Relaxed structures: P21/m ZrSe3(001) on Fd-3m C(111)

3 cells of ZrSe3(001) on 11 of C(111), with [1-10] along [2-31]; the film is strained by +1.7% and −3.0% in the plane and +1.1% along its normal. The learned potential PET-MAD placed the film on the substrate, for up to three pairs of terminations. DFT then relaxed up to 6 Å on each side of the interface, with the rest of the substrate held and the rest of the film rigid, and the same atoms of each slab alone.

The strained slab of P21/m ZrSe3(001) alone (54 Se and 18 Zr atoms), relaxed in r2SCAN+rVV10:
72
Lattice="-1.2582 6.5379 0 -8.8076 -2.1793 0 0 0 40.32" pbc="T T F"
Se -8.995 -0.755 7.478
Se -4.485 0.722 7.468
Se -7.84 2.175 7.468
Se -3.543 2.877 7.478
Se -6.898 4.33 7.478
Se -2.388 5.807 7.468
Zr -2.338 1.068 9.13
Zr -5.693 2.521 9.13
Zr -9.048 3.974 9.13
Se -6.741 -0.019 10.065
Se -1.289 3.613 10.065
Se -4.644 5.066 10.065
Se -0.66 0.342 11.139
Se -4.016 1.794 11.139
Se -7.371 3.247 11.139
Zr -5.062 -0.745 12.072
Zr -8.418 0.708 12.072
Zr -2.966 4.34 12.072
Se -7.184 -1.135 13.709
Se -1.732 2.497 13.709
Se -5.087 3.95 13.709
Se -2.956 -0.399 13.764
Se -6.311 1.054 13.764
Se -9.666 2.506 13.764
Se -5.195 -1.018 17.048
Se -8.55 0.435 17.048
Se -0.608 0.424 16.992
Se -3.964 1.877 16.992
Se -7.319 3.33 16.992
Se -3.098 4.067 17.048
Zr -7.317 -1.408 18.686
Zr -1.865 2.224 18.686
Zr -5.22 3.677 18.686
Se -2.907 -0.313 19.627
Se -6.263 1.139 19.627
Se -9.618 2.592 19.627
Se -8.993 -0.681 20.693
Se -3.541 2.952 20.693
Se -6.896 4.404 20.693
Zr -4.585 0.413 21.635
Zr -7.94 1.866 21.635
Zr -2.488 5.499 21.635
Se -6.707 0.023 23.272
Se -2.478 0.759 23.327
Se -5.833 2.212 23.327
Se -9.188 3.665 23.327
Se -1.254 3.655 23.272
Se -4.61 5.108 23.272
Se -8.938 -0.597 26.555
Se -4.718 0.14 26.611
Se -8.073 1.593 26.611
Se -3.486 3.035 26.555
Se -6.841 4.488 26.555
Se -2.62 5.225 26.611
Zr -6.839 -0.25 28.25
Zr -1.387 3.383 28.25
Zr -4.742 4.836 28.25
Se -2.431 0.844 29.195
Se -5.786 2.297 29.195
Se -9.142 3.749 29.195
Se -5.159 -0.975 30.248
Se -8.515 0.478 30.248
Se -3.062 4.11 30.248
Zr -0.751 0.12 31.2
Zr -4.107 1.573 31.2
Zr -7.462 3.025 31.2
Se -2.887 -0.245 32.849
Se -6.243 1.208 32.849
Se -9.598 2.661 32.849
Se -7.432 -1.716 32.877
Se -1.98 1.917 32.877
Se -5.335 3.369 32.877
